Relaxed structures from a DFT study of an adlayer of MoCp on Mo(321)

They can include metastable forms and reference structures, such as a clean host or a free molecule. Learned potentials proposed many of the starting structures, and made any amorphous part.

A slab (C30H30Mo105), relaxed in rev-vdW-DF2 with the first 45 atoms held:
165
Lattice="13.6343 0 0 -5.9991 12.2436 0 0 0 27.5" pbc="T T F"
Mo 0 0 6
Mo 2.363 1.36 6
Mo 4.727 2.721 6
Mo 7.09 4.081 6
Mo 9.453 5.442 6
Mo -1.818 6.802 6
Mo 0.545 8.162 6
Mo 2.909 9.523 6
Mo 5.272 10.883 6
Mo 9.271 0.291 6.841
Mo 11.635 1.652 6.841
Mo 0.364 3.012 6.841
Mo 2.727 4.373 6.841
Mo 5.09 5.733 6.841
Mo 7.453 7.093 6.841
Mo -3.818 8.454 6.841
Mo -1.454 9.814 6.841
Mo 0.909 11.175 6.841
Mo 4.908 0.583 7.683
Mo 7.272 1.943 7.683
Mo 9.635 3.304 7.683
Mo -1.636 4.664 7.683
Mo 0.727 6.025 7.683
Mo 3.09 7.385 7.683
Mo 5.454 8.745 7.683
Mo 7.817 10.106 7.683
Mo -3.454 11.466 7.683
Mo 0.545 0.875 8.525
Mo 2.909 2.235 8.525
Mo 5.272 3.595 8.525
Mo 7.635 4.956 8.525
Mo 9.998 6.316 8.525
Mo -1.272 7.677 8.525
Mo 1.091 9.037 8.525
Mo 3.454 10.397 8.525
Mo 5.817 11.758 8.525
Mo 9.817 1.166 9.366
Mo 12.18 2.526 9.366
Mo 0.909 3.887 9.366
Mo 3.272 5.247 9.366
Mo 5.636 6.608 9.366
Mo 7.999 7.968 9.366
Mo -3.272 9.328 9.366
Mo -0.909 10.689 9.366
Mo 1.454 12.049 9.366
Mo 3.075 0.105 10.183
Mo 5.449 1.449 10.199
Mo 7.81 2.823 10.192
Mo 10.183 4.189 10.2
Mo -1.079 5.548 10.203
Mo 1.276 6.913 10.216
Mo 3.642 8.268 10.228
Mo 5.993 9.628 10.212
Mo -5.266 10.991 10.205
Mo 5.84 4.498 11.019
Mo 12.381 0.419 11.072
Mo 1.103 1.795 11.079
Mo 3.47 3.144 11.064
Mo 8.199 5.866 11.067
Mo -3.068 7.237 11.068
Mo -0.689 8.592 11.081
Mo 1.664 9.939 11.092
Mo 4.006 11.292 11.064
Mo 7.993 0.682 11.905
Mo 10.346 2.032 11.879
Mo -0.897 3.42 11.888
Mo 1.48 4.796 11.916
Mo 3.86 6.159 11.888
Mo 6.206 7.511 11.912
Mo 8.564 8.884 11.903
Mo -2.703 10.231 11.916
Mo -0.364 11.582 11.873
Mo 3.624 0.958 12.685
Mo 8.377 3.707 12.691
Mo 10.711 5.048 12.713
Mo -0.582 6.407 12.739
Mo 6.497 10.499 12.687
Mo -4.753 11.865 12.749
Mo 6.021 2.358 12.764
Mo 1.866 7.799 12.796
Mo 4.179 9.12 12.816
Mo 12.905 1.24 13.539
Mo 4.024 3.977 13.512
Mo 6.391 5.307 13.517
Mo -2.512 8.079 13.539
Mo 2.204 10.84 13.526
Mo 1.668 2.61 13.622
Mo 8.766 6.722 13.599
Mo -0.201 9.42 13.566
Mo 4.594 12.163 13.566
Mo 2.028 5.675 14.249
Mo -4.551 9.751 14.245
Mo 10.94 2.962 14.273
Mo -0.403 4.371 14.306
Mo 4.483 6.862 14.329
Mo 6.769 8.368 14.334
Mo -2.221 11.188 14.316
Mo 6.123 0.177 14.362
Mo 8.565 1.626 14.37
Mo 4.074 1.835 15.118
Mo 0.095 7.194 15.104
Mo 6.914 11.153 15.092
Mo 6.564 3.164 15.184
Mo 9.005 4.631 15.248
H 0.93 1.85 15.376
H -2.474 6.755 15.694
C 1.988 1.754 15.824
H -3.838 11.745 15.752
C -2.119 4.525 15.903
Mo 6.817 6.091 15.901
H 2.185 10.699 15.946
C 1.828 11.746 15.934
C 2.612 0.46 16.11
C -2.844 5.813 16.102
H -0.963 4.525 16.176
H 3.726 5.998 16.21
C 8.788 0.582 16.251
H 2.581 8.343 16.522
H 0.357 9.865 16.457
C 0.522 12.117 16.49
H 9.763 0.356 16.67
C 7.987 1.721 16.708
C 10.694 3.594 16.695
C 4.718 5.999 16.736
C 6.602 1.291 16.826
C 2.539 2.694 16.766
H 2.252 3.739 16.834
H 5.055 3.776 16.823
C 1.577 8.022 16.793
C 0.406 8.831 16.754
H 10.966 2.557 16.897
H 4.618 10.418 16.974
C 5.424 4.781 17.097
C 9.832 5.704 17.149
H 6.853 8.852 17.082
C 6.811 9.938 17.101
C 5.646 10.76 17.068
H -0.117 11.444 17.056
C 3.491 0.645 17.222
H 11.452 0.75 17.214
C 1.186 6.717 17.21
C -0.703 8.038 17.169
H -1.732 8.381 17.249
C 7.954 10.785 17.21
C 6.079 12.111 17.177
H -4.655 10.442 17.342
C 7.49 12.132 17.269
H 0.458 0.778 17.407
H 8.403 2.466 17.37
H 1.849 5.877 17.408
C -0.22 6.731 17.446
C 9.733 4.324 17.473
C 5.288 7.07 17.5
H 4.932 8.095 17.512
H 5.946 1.712 17.585
C 3.467 2.01 17.588
H 9.32 6.527 17.642
H -1.923 12.112 17.707
H -0.809 5.897 17.816
C 6.42 5.134 18.064
H 9.134 3.907 18.278
C 6.355 6.538 18.271
H 4.05 2.464 18.389
H 7.097 4.446 18.562
H 7.014 7.116 18.919

A slab (C30H30Mo105), relaxed in rev-vdW-DF2 with the first 45 atoms held:
165
Lattice="13.6343 0 0 -5.9991 12.2436 0 0 0 27.5" pbc="T T F"
Mo 0 0 6
Mo 2.363 1.36 6
Mo 4.727 2.721 6
Mo 7.09 4.081 6
Mo 9.453 5.442 6
Mo -1.818 6.802 6
Mo 0.545 8.162 6
Mo 2.909 9.523 6
Mo 5.272 10.883 6
Mo 9.271 0.291 6.841
Mo 11.635 1.652 6.841
Mo 0.364 3.012 6.841
Mo 2.727 4.373 6.841
Mo 5.09 5.733 6.841
Mo 7.453 7.093 6.841
Mo -3.818 8.454 6.841
Mo -1.454 9.814 6.841
Mo 0.909 11.175 6.841
Mo 4.908 0.583 7.683
Mo 7.272 1.943 7.683
Mo 9.635 3.304 7.683
Mo -1.636 4.664 7.683
Mo 0.727 6.025 7.683
Mo 3.09 7.385 7.683
Mo 5.454 8.745 7.683
Mo 7.817 10.106 7.683
Mo -3.454 11.466 7.683
Mo 0.545 0.875 8.525
Mo 2.909 2.235 8.525
Mo 5.272 3.595 8.525
Mo 7.635 4.956 8.525
Mo 9.998 6.316 8.525
Mo -1.272 7.677 8.525
Mo 1.091 9.037 8.525
Mo 3.454 10.397 8.525
Mo 5.817 11.758 8.525
Mo 9.817 1.166 9.366
Mo 12.18 2.526 9.366
Mo 0.909 3.887 9.366
Mo 3.272 5.247 9.366
Mo 5.636 6.608 9.366
Mo 7.999 7.968 9.366
Mo -3.272 9.328 9.366
Mo -0.909 10.689 9.366
Mo 1.454 12.049 9.366
Mo 3.078 0.102 10.185
Mo 5.449 1.457 10.2
Mo 7.807 2.83 10.207
Mo 10.185 4.186 10.2
Mo -1.073 5.545 10.195
Mo 1.283 6.909 10.227
Mo 3.633 8.269 10.221
Mo 5.999 9.626 10.191
Mo -5.264 10.993 10.202
Mo 12.378 0.43 11.059
Mo 1.115 1.796 11.072
Mo 3.469 3.142 11.055
Mo 5.836 4.505 11.062
Mo 8.204 5.865 11.073
Mo -3.064 7.235 11.067
Mo -0.686 8.598 11.077
Mo 1.646 9.943 11.086
Mo 4.008 11.293 11.057
Mo 7.99 0.678 11.904
Mo 10.349 2.039 11.89
Mo -0.887 3.418 11.888
Mo 1.488 4.787 11.936
Mo 3.864 6.16 11.92
Mo 6.205 7.504 11.894
Mo 8.568 8.873 11.882
Mo -2.696 10.242 11.909
Mo -0.367 11.602 11.889
Mo 3.623 0.976 12.704
Mo 8.365 3.705 12.716
Mo 10.724 5.051 12.683
Mo -0.571 6.407 12.725
Mo 6.505 10.466 12.653
Mo -4.758 11.862 12.727
Mo 6.014 2.369 12.791
Mo 1.86 7.799 12.811
Mo 4.146 9.169 12.763
Mo 12.908 1.211 13.522
Mo -2.497 8.096 13.526
Mo 2.204 10.838 13.512
Mo 1.654 2.582 13.638
Mo 4.004 3.96 13.559
Mo 6.424 5.369 13.608
Mo 8.772 6.695 13.559
Mo -0.199 9.443 13.561
Mo 4.601 12.146 13.554
Mo 6.69 8.418 14.234
Mo -4.554 9.743 14.216
Mo 10.93 2.944 14.271
Mo -0.432 4.337 14.274
Mo 2.053 5.639 14.334
Mo 4.439 6.923 14.296
Mo -2.25 11.217 14.33
Mo 6.139 0.215 14.388
Mo 8.617 1.547 14.416
Mo 9.109 4.515 15.135
Mo 0.069 7.197 15.077
Mo 6.88 11.091 15.072
Mo 4.012 1.875 15.238
Mo 6.579 3.146 15.186
H 0.884 1.721 15.34
H -3.912 11.621 15.585
H -2.781 6.99 15.703
C 1.933 1.621 15.813
C -2.329 4.792 15.947
Mo 4.644 4.767 15.931
H -1.187 5.088 15.903
C 2.601 0.317 15.984
H 2.255 10.824 15.991
C 1.874 11.862 15.998
C 10.512 6.027 16.09
H 0.176 9.958 16.212
C 8.78 0.724 16.375
H 2.46 8.523 16.386
C 0.527 12.166 16.509
C 0.27 8.95 16.595
C 1.471 8.188 16.69
C 6.527 1.348 16.829
C 7.904 1.841 16.755
H 6.636 6.926 16.769
H 4.363 10.793 16.758
H 9.734 0.557 16.866
C 2.387 2.456 16.896
C 10.695 3.856 16.873
H 6.111 8.777 16.942
C 5.432 10.907 16.912
C 6.372 9.832 16.953
H 11.069 2.857 17.099
H 2.028 3.464 17.089
C 9.522 5.842 17.091
C -0.811 8.148 17.065
H -1.85 8.464 17.127
H -0.04 11.469 17.124
C 6.146 12.118 17.144
C 3.372 0.392 17.195
H 11.732 0.877 17.161
C 5.923 6.26 17.246
C 1.122 6.896 17.182
C 7.669 10.389 17.204
C 7.513 11.801 17.329
H 1.807 6.073 17.352
C -0.285 6.877 17.422
H 4.037 7.466 17.449
H 8.587 9.825 17.364
H 0.665 0.271 17.541
H 8.27 2.58 17.455
C 9.61 4.5 17.54
H 8.837 6.602 17.46
H 5.832 1.733 17.572
H 7.209 4.469 17.586
C 4.562 6.522 17.578
H -2.047 11.823 17.629
C 3.252 1.682 17.723
C 6.231 4.929 17.65
H -0.848 6.044 17.836
C 4.033 5.349 18.196
H 9.028 4.065 18.349
C 5.067 4.378 18.252
H 3.724 2.025 18.639
H 3.039 5.233 18.617
H 5.017 3.408 18.729

A slab (C30H30Mo105), relaxed in rev-vdW-DF2 with the first 45 atoms held:
165
Lattice="13.6343 0 0 -5.9991 12.2436 0 0 0 27.5" pbc="T T F"
Mo 0 0 6
Mo 2.363 1.36 6
Mo 4.727 2.721 6
Mo 7.09 4.081 6
Mo 9.453 5.442 6
Mo -1.818 6.802 6
Mo 0.545 8.162 6
Mo 2.909 9.523 6
Mo 5.272 10.883 6
Mo 9.271 0.291 6.841
Mo 11.635 1.652 6.841
Mo 0.364 3.012 6.841
Mo 2.727 4.373 6.841
Mo 5.09 5.733 6.841
Mo 7.453 7.093 6.841
Mo -3.818 8.454 6.841
Mo -1.454 9.814 6.841
Mo 0.909 11.175 6.841
Mo 4.908 0.583 7.683
Mo 7.272 1.943 7.683
Mo 9.635 3.304 7.683
Mo -1.636 4.664 7.683
Mo 0.727 6.025 7.683
Mo 3.09 7.385 7.683
Mo 5.454 8.745 7.683
Mo 7.817 10.106 7.683
Mo -3.454 11.466 7.683
Mo 0.545 0.875 8.525
Mo 2.909 2.235 8.525
Mo 5.272 3.595 8.525
Mo 7.635 4.956 8.525
Mo 9.998 6.316 8.525
Mo -1.272 7.677 8.525
Mo 1.091 9.037 8.525
Mo 3.454 10.397 8.525
Mo 5.817 11.758 8.525
Mo 9.817 1.166 9.366
Mo 12.18 2.526 9.366
Mo 0.909 3.887 9.366
Mo 3.272 5.247 9.366
Mo 5.636 6.608 9.366
Mo 7.999 7.968 9.366
Mo -3.272 9.328 9.366
Mo -0.909 10.689 9.366
Mo 1.454 12.049 9.366
Mo 3.078 0.101 10.185
Mo 5.449 1.456 10.2
Mo 7.807 2.829 10.207
Mo 10.186 4.185 10.2
Mo -1.072 5.544 10.196
Mo 1.284 6.907 10.227
Mo 3.634 8.267 10.221
Mo 5.999 9.625 10.191
Mo -5.264 10.992 10.201
Mo 12.38 0.429 11.06
Mo 1.116 1.796 11.072
Mo 3.47 3.14 11.056
Mo 5.837 4.503 11.063
Mo 8.204 5.863 11.074
Mo -3.063 7.233 11.067
Mo -0.685 8.595 11.077
Mo 1.647 9.94 11.084
Mo 4.009 11.29 11.057
Mo 7.991 0.674 11.901
Mo 10.351 2.036 11.885
Mo -0.885 3.416 11.888
Mo 1.492 4.784 11.938
Mo 3.866 6.157 11.922
Mo 6.206 7.501 11.893
Mo 8.568 8.87 11.882
Mo -2.696 10.238 11.908
Mo -0.366 11.598 11.887
Mo 3.624 0.974 12.702
Mo 8.366 3.702 12.715
Mo 10.725 5.049 12.683
Mo -0.569 6.404 12.725
Mo 6.507 10.465 12.651
Mo -4.758 11.861 12.728
Mo 6.016 2.365 12.793
Mo 1.862 7.795 12.812
Mo 4.148 9.166 12.763
Mo 12.911 1.21 13.524
Mo -2.494 8.09 13.528
Mo 2.204 10.831 13.513
Mo 1.658 2.581 13.643
Mo 4.009 3.955 13.564
Mo 6.426 5.364 13.613
Mo 8.773 6.692 13.56
Mo -0.199 9.435 13.559
Mo 4.604 12.143 13.555
Mo 6.691 8.418 14.236
Mo -4.55 9.738 14.214
Mo 10.933 2.94 14.27
Mo -0.427 4.334 14.276
Mo 2.059 5.636 14.337
Mo 4.443 6.918 14.298
Mo -2.247 11.209 14.327
Mo 6.139 0.205 14.382
Mo 8.622 1.545 14.398
Mo 9.111 4.506 15.136
Mo 0.072 7.19 15.078
Mo 6.885 11.078 15.072
Mo 4.017 1.866 15.237
Mo 6.589 3.129 15.193
H 0.892 1.739 15.366
H -3.923 11.624 15.564
H -2.754 6.962 15.709
C 1.942 1.618 15.829
C -2.309 4.76 15.931
Mo 4.658 4.754 15.937
H -1.164 5.064 15.909
C 2.599 0.307 15.977
H 2.24 10.777 15.964
C 1.873 11.821 15.973
C 10.535 5.999 16.091
C 8.803 0.667 16.338
H 0.218 9.93 16.267
H 2.485 8.465 16.402
C 0.538 12.148 16.503
C 0.301 8.915 16.629
C 7.953 1.793 16.746
C 1.493 8.136 16.702
H 9.767 0.479 16.8
C 6.571 1.327 16.835
H 6.746 6.816 16.75
H 4.401 10.67 16.798
C 2.418 2.436 16.916
C 10.711 3.818 16.851
H 6.213 8.691 16.888
C 6.44 9.756 16.92
C 5.47 10.805 16.936
H 11.081 2.814 17.064
H 2.071 3.444 17.131
C 9.553 5.81 17.099
C -0.787 8.117 17.088
H -0.041 11.459 17.113
C 3.385 0.357 17.179
C 6.002 6.197 17.242
C 1.13 6.839 17.169
H -1.822 8.445 17.16
C 7.729 10.341 17.163
C 6.157 12.026 17.193
H 11.716 0.773 17.262
H 1.806 6.004 17.316
H 8.664 9.796 17.293
C 7.537 11.744 17.337
H 8.345 2.527 17.436
C -0.276 6.834 17.418
H 4.177 7.5 17.418
C 9.634 4.462 17.532
H 8.881 6.572 17.487
H 0.672 0.231 17.554
H 5.888 1.723 17.585
H 7.194 4.348 17.624
C 4.653 6.532 17.56
H -2.042 11.775 17.597
C 3.286 1.642 17.722
C 6.239 4.857 17.667
H -0.848 6.003 17.823
C 4.063 5.398 18.195
H 9.056 4.026 18.343
C 5.044 4.376 18.27
H 3.774 1.963 18.637
H 3.065 5.343 18.621
H 4.939 3.419 18.764

A slab (C30H30Mo105), relaxed in rev-vdW-DF2 with the first 45 atoms held:
165
Lattice="13.6343 0 0 -5.9991 12.2436 0 0 0 27.5" pbc="T T F"
Mo 0 0 6
Mo 2.363 1.36 6
Mo 4.727 2.721 6
Mo 7.09 4.081 6
Mo 9.453 5.442 6
Mo -1.818 6.802 6
Mo 0.545 8.162 6
Mo 2.909 9.523 6
Mo 5.272 10.883 6
Mo 9.271 0.291 6.841
Mo 11.635 1.652 6.841
Mo 0.364 3.012 6.841
Mo 2.727 4.373 6.841
Mo 5.09 5.733 6.841
Mo 7.453 7.093 6.841
Mo -3.818 8.454 6.841
Mo -1.454 9.814 6.841
Mo 0.909 11.175 6.841
Mo 4.908 0.583 7.683
Mo 7.272 1.943 7.683
Mo 9.635 3.304 7.683
Mo -1.636 4.664 7.683
Mo 0.727 6.025 7.683
Mo 3.09 7.385 7.683
Mo 5.454 8.745 7.683
Mo 7.817 10.106 7.683
Mo -3.454 11.466 7.683
Mo 0.545 0.875 8.525
Mo 2.909 2.235 8.525
Mo 5.272 3.595 8.525
Mo 7.635 4.956 8.525
Mo 9.998 6.316 8.525
Mo -1.272 7.677 8.525
Mo 1.091 9.037 8.525
Mo 3.454 10.397 8.525
Mo 5.817 11.758 8.525
Mo 9.817 1.166 9.366
Mo 12.18 2.526 9.366
Mo 0.909 3.887 9.366
Mo 3.272 5.247 9.366
Mo 5.636 6.608 9.366
Mo 7.999 7.968 9.366
Mo -3.272 9.328 9.366
Mo -0.909 10.689 9.366
Mo 1.454 12.049 9.366
Mo 3.09 0.108 10.185
Mo 5.449 1.456 10.196
Mo 7.806 2.82 10.202
Mo 10.178 4.19 10.209
Mo -1.079 5.547 10.206
Mo 1.286 6.913 10.201
Mo 3.646 8.266 10.222
Mo 5.986 9.628 10.21
Mo -5.269 10.984 10.204
Mo 5.838 4.496 11.043
Mo 12.38 0.418 11.065
Mo 1.115 1.781 11.066
Mo 3.479 3.15 11.077
Mo 8.203 5.868 11.066
Mo -3.069 7.235 11.065
Mo -0.698 8.595 11.059
Mo 1.668 9.946 11.079
Mo 3.987 11.299 11.086
Mo 7.987 0.707 11.904
Mo 10.351 2.039 11.883
Mo -0.884 3.421 11.863
Mo 1.49 4.764 11.886
Mo 3.854 6.158 11.914
Mo 6.209 7.51 11.923
Mo 8.551 8.879 11.907
Mo -2.71 10.229 11.9
Mo -0.348 11.564 11.899
Mo 3.639 0.964 12.686
Mo 8.376 3.729 12.711
Mo 10.733 5.055 12.728
Mo -0.563 6.402 12.723
Mo 1.791 7.748 12.697
Mo 6.479 10.488 12.684
Mo -4.725 11.872 12.732
Mo 6.021 2.358 12.772
Mo 4.146 9.111 12.85
Mo 12.934 1.26 13.51
Mo 6.402 5.321 13.529
Mo -2.513 8.083 13.476
Mo 4.597 12.165 13.533
Mo 1.69 2.588 13.631
Mo 4.005 4.006 13.558
Mo 8.757 6.733 13.615
Mo -0.193 9.45 13.55
Mo 2.204 10.784 13.626
Mo -0.316 4.306 14.235
Mo -4.534 9.758 14.23
Mo 10.972 2.972 14.264
Mo 2.011 5.692 14.269
Mo -2.194 11.186 14.32
Mo 6.143 0.227 14.389
Mo 8.577 1.644 14.367
Mo 4.444 6.968 14.364
Mo 6.759 8.345 14.386
Mo 6.985 11.223 15.016
Mo 4.062 1.797 15.136
Mo 2.221 8.346 15.125
Mo 6.582 3.178 15.223
Mo 9.104 4.684 15.278
H 0.956 1.702 15.45
H -2.32 6.857 15.648
C -1.918 4.617 15.826
H 2.357 10.886 15.806
H -3.749 11.624 15.832
C 1.986 1.637 15.915
Mo 6.887 5.993 15.925
C 1.974 11.939 15.869
C -2.652 5.895 16.045
H -0.41 6.959 15.975
H -0.741 4.653 16.112
C 2.675 0.367 16.159
C 8.906 0.761 16.286
C 0.42 7.468 16.445
H 6.265 8.63 16.509
H -0.303 9.569 16.497
C 0.655 12.199 16.477
C 10.915 3.672 16.628
H 3.939 5.917 16.639
C 6.481 9.714 16.634
H 4.44 10.625 16.564
H 9.91 0.566 16.651
C 0.494 8.86 16.718
C 8.06 1.836 16.784
C 2.537 2.592 16.834
H 11.223 2.641 16.83
C 5.5 10.751 16.77
C 6.699 1.355 16.907
H 2.217 3.627 16.92
H 5.193 3.601 16.862
H 1.812 5.779 16.916
C 1.631 6.859 16.88
C 7.759 10.254 17.029
H 0.116 11.439 17.041
C 4.92 5.807 17.105
C 10.07 5.772 17.128
H 8.682 9.681 17.139
C 3.599 0.584 17.231
C 5.648 4.566 17.187
C 6.176 11.919 17.23
H 11.731 0.644 17.444
H 8.463 2.62 17.408
C 2.452 7.884 17.45
C 1.743 9.116 17.358
C 7.551 11.616 17.388
C 9.987 4.395 17.453
C 3.53 1.945 17.61
H 9.559 6.592 17.625
H 0.678 0.072 17.72
H 6.038 1.718 17.691
H -1.763 12.072 17.682
H 2.079 10.068 17.76
C 5.645 6.778 17.863
C 6.781 4.785 18.037
H 3.395 7.739 17.958
H 5.364 7.811 18.04
H 9.452 3.975 18.299
H 4.12 2.419 18.392
H 7.475 4.026 18.371
C 6.793 6.15 18.408
H 7.553 6.641 19.013

A slab (C35H35Mo106), relaxed in rev-vdW-DF2 with the first 45 atoms held:
176
Lattice="13.6343 0 0 -5.9991 12.2436 0 0 0 27.5" pbc="T T F"
Mo 0 0 6
Mo 2.363 1.36 6
Mo 4.727 2.721 6
Mo 7.09 4.081 6
Mo 9.453 5.442 6
Mo -1.818 6.802 6
Mo 0.545 8.162 6
Mo 2.909 9.523 6
Mo 5.272 10.883 6
Mo 9.271 0.291 6.841
Mo 11.635 1.652 6.841
Mo 0.364 3.012 6.841
Mo 2.727 4.373 6.841
Mo 5.09 5.733 6.841
Mo 7.453 7.093 6.841
Mo -3.818 8.454 6.841
Mo -1.454 9.814 6.841
Mo 0.909 11.175 6.841
Mo 4.908 0.583 7.683
Mo 7.272 1.943 7.683
Mo 9.635 3.304 7.683
Mo -1.636 4.664 7.683
Mo 0.727 6.025 7.683
Mo 3.09 7.385 7.683
Mo 5.454 8.745 7.683
Mo 7.817 10.106 7.683
Mo -3.454 11.466 7.683
Mo 0.545 0.875 8.525
Mo 2.909 2.235 8.525
Mo 5.272 3.595 8.525
Mo 7.635 4.956 8.525
Mo 9.998 6.316 8.525
Mo -1.272 7.677 8.525
Mo 1.091 9.037 8.525
Mo 3.454 10.397 8.525
Mo 5.817 11.758 8.525
Mo 9.817 1.166 9.366
Mo 12.18 2.526 9.366
Mo 0.909 3.887 9.366
Mo 3.272 5.247 9.366
Mo 5.636 6.608 9.366
Mo 7.999 7.968 9.366
Mo -3.272 9.328 9.366
Mo -0.909 10.689 9.366
Mo 1.454 12.049 9.366
Mo 3.086 0.1 10.181
Mo 5.452 1.446 10.204
Mo 7.812 2.821 10.203
Mo 10.176 4.191 10.213
Mo -1.088 5.554 10.212
Mo 1.261 6.919 10.216
Mo 3.631 8.271 10.216
Mo 5.996 9.63 10.195
Mo -5.261 10.992 10.2
Mo 5.834 4.485 11.013
Mo 4.01 11.308 11.047
Mo 12.369 0.43 11.059
Mo 1.114 1.786 11.071
Mo 3.465 3.135 11.065
Mo 8.194 5.864 11.055
Mo -3.067 7.231 11.084
Mo -0.702 8.595 11.095
Mo 1.649 9.952 11.094
Mo 7.995 0.691 11.908
Mo 10.345 2.057 11.911
Mo -0.902 3.435 11.903
Mo 1.478 4.794 11.882
Mo 3.838 6.157 11.87
Mo 6.199 7.506 11.876
Mo 8.57 8.88 11.902
Mo -2.704 10.23 11.931
Mo -0.371 11.59 11.887
Mo 3.63 0.946 12.7
Mo 8.366 3.708 12.739
Mo 6.509 10.476 12.65
Mo -4.746 11.886 12.728
Mo 6.003 2.353 12.767
Mo 10.745 5.043 12.765
Mo -0.574 6.437 12.782
Mo 1.853 7.801 12.783
Mo 4.166 9.116 12.753
Mo 12.921 1.278 13.489
Mo 4 3.971 13.505
Mo 6.332 5.363 13.494
Mo 2.18 10.834 13.463
Mo 1.677 2.612 13.621
Mo 8.742 6.684 13.579
Mo -2.513 8.066 13.629
Mo -0.196 9.448 13.601
Mo 4.599 12.179 13.559
Mo 2.006 5.682 14.24
Mo -0.334 4.351 14.274
Mo 4.479 6.894 14.313
Mo 6.739 8.391 14.327
Mo -4.559 9.678 14.307
Mo -2.225 11.171 14.291
Mo 6.198 0.272 14.424
Mo 8.561 1.61 14.402
Mo 10.926 3.061 14.41
Mo 6.982 11.287 14.98
Mo 4.023 1.783 15.145
Mo 8.884 4.623 15.141
Mo 6.475 3.296 15.175
Mo 0.207 7.258 15.184
H 0.887 1.856 15.398
H 4.012 11.907 15.488
H -3.931 11.739 15.815
C 1.921 1.747 15.875
H -1.057 5.135 15.94
C 5.009 11.645 15.934
H 3.793 5.95 16.036
Mo 6.856 6.274 15.972
Mo 9.204 7.582 15.966
H 3.057 8.118 15.991
H 4.817 9.417 16.052
C 2.509 0.448 16.19
C -1.505 4.081 16.237
C 7.929 0.042 16.319
C 5.356 10.317 16.345
H 2.364 11.286 16.334
H 10.264 5.28 16.414
C 2.108 7.871 16.468
C 11.899 0.318 16.603
C 8.737 1.225 16.57
H 11.858 1.403 16.578
H 4.991 3.764 16.572
C 10.682 4.202 16.581
C 4.741 5.983 16.643
H 1.145 9.891 16.556
C 6.549 0.306 16.672
H -2.135 9.295 16.718
C 2.504 2.692 16.787
H 2.257 3.747 16.832
C 1.107 8.832 16.771
C 5.442 4.742 16.916
C 1.647 6.596 16.932
H 9.753 1.204 16.956
C 7.815 2.271 16.965
H 2.214 5.67 16.999
C 6.503 1.724 17.057
C 6.476 10.415 17.209
H -0.065 11.787 17.152
C 3.404 0.634 17.29
C -2.904 8.762 17.269
C -0.872 3.471 17.382
C 6.821 11.784 17.356
H 8.148 3.144 17.511
H 0.185 3.227 17.464
C 0.374 6.789 17.543
C 0.068 8.169 17.47
H -4.495 10.319 17.483
C 3.403 2.004 17.634
H -2.043 6.702 17.555
C 5.206 6.966 17.579
C -4.173 9.291 17.619
H 6.98 9.567 17.641
H 5.765 2.113 17.747
C -2.859 7.399 17.693
H 4.846 7.986 17.679
H -2.029 12.094 17.787
C 10.556 3.692 17.919
H -0.779 8.653 17.929
H 7.654 12.179 17.937
C 6.314 4.991 18.028
H -0.196 6.008 18.043
C 9.534 7.088 18.304
C 8.727 8.253 18.261
H 3.977 2.467 18.435
C 11.801 3.235 18.368
C 6.177 6.341 18.406
H 9.649 3.686 18.521
H 6.956 4.268 18.522
H 9.264 6.129 18.736
H 7.756 8.36 18.726
H 6.712 6.806 19.228
H 11.987 2.76 19.332
